Relaxed crystal structures

CsMnBrCl3 (Cmcm), relaxed in r2SCAN+U+rVV10:
{"group": "Cmcm", "cell": {"a": 5.385, "b": 13.875, "c": 9.737}, "sites": [["Cs", "4c", 0, 0.6986, 0.25], ["Mn", "4a", 0, 0, 0], ["Br", "4b", 0, 0.5, 0], ["Cl", "4c", 0, 0.9653, 0.25], ["Cl", "8f", 0, 0.161, 0.0397]]}

CsMnCl4 (Cmcm), relaxed in r2SCAN+U+rVV10:
{"group": "Cmcm", "cell": {"a": 4.961, "b": 14.499, "c": 9.895}, "sites": [["Cs", "4c", 0, 0.6801, 0.25], ["Mn", "4a", 0, 0, 0], ["Cl", "4b", 0, 0.5, 0], ["Cl", "4c", 0, 0.9946, 0.25], ["Cl", "8f", 0, 0.157, 0.0067]]}

Cs2MnBrCl4 (P4/mmm), relaxed in r2SCAN+U+rVV10:
{"group": "P4/mmm", "cell": {"a": 7.125, "c": 5.37}, "sites": [["Cs", "2e", 0, 0.5, 0.5], ["Mn", "1a", 0, 0, 0], ["Br", "1b", 0, 0, 0.5], ["Cl", "4j", 0.2304, 0.2304, 0]]}

Cs2NiMnCl6 (P4/mmm), relaxed in r2SCAN+U+rVV10:
{"group": "P4/mmm", "cell": {"a": 5.003, "c": 9.972}, "sites": [["Cs", "2h", 0.5, 0.5, 0.2551], ["Mn", "1a", 0, 0, 0], ["Ni", "1b", 0, 0, 0.5], ["Cl", "2f", 0, 0.5, 0], ["Cl", "2e", 0, 0.5, 0.5], ["Cl", "2g", 0, 0, 0.2594]]}

Cs2AgMnCl6 (P4/mmm), relaxed in r2SCAN+U+rVV10:
{"group": "P4/mmm", "cell": {"a": 7.205, "c": 5.085}, "sites": [["Cs", "2e", 0, 0.5, 0.5], ["Mn", "1a", 0, 0, 0], ["Ag", "1c", 0.5, 0.5, 0], ["Cl", "1b", 0, 0, 0.5], ["Cl", "1d", 0.5, 0.5, 0.5], ["Cl", "4j", 0.238, 0.238, 0]]}

Cs2NaMnCl6 (P4/mmm), relaxed in r2SCAN+U+rVV10:
{"group": "P4/mmm", "cell": {"a": 7.189, "c": 5.293}, "sites": [["Cs", "2e", 0, 0.5, 0.5], ["Mn", "1a", 0, 0, 0], ["Na", "1c", 0.5, 0.5, 0], ["Cl", "1b", 0, 0, 0.5], ["Cl", "1d", 0.5, 0.5, 0.5], ["Cl", "4j", 0.2267, 0.2267, 0]]}
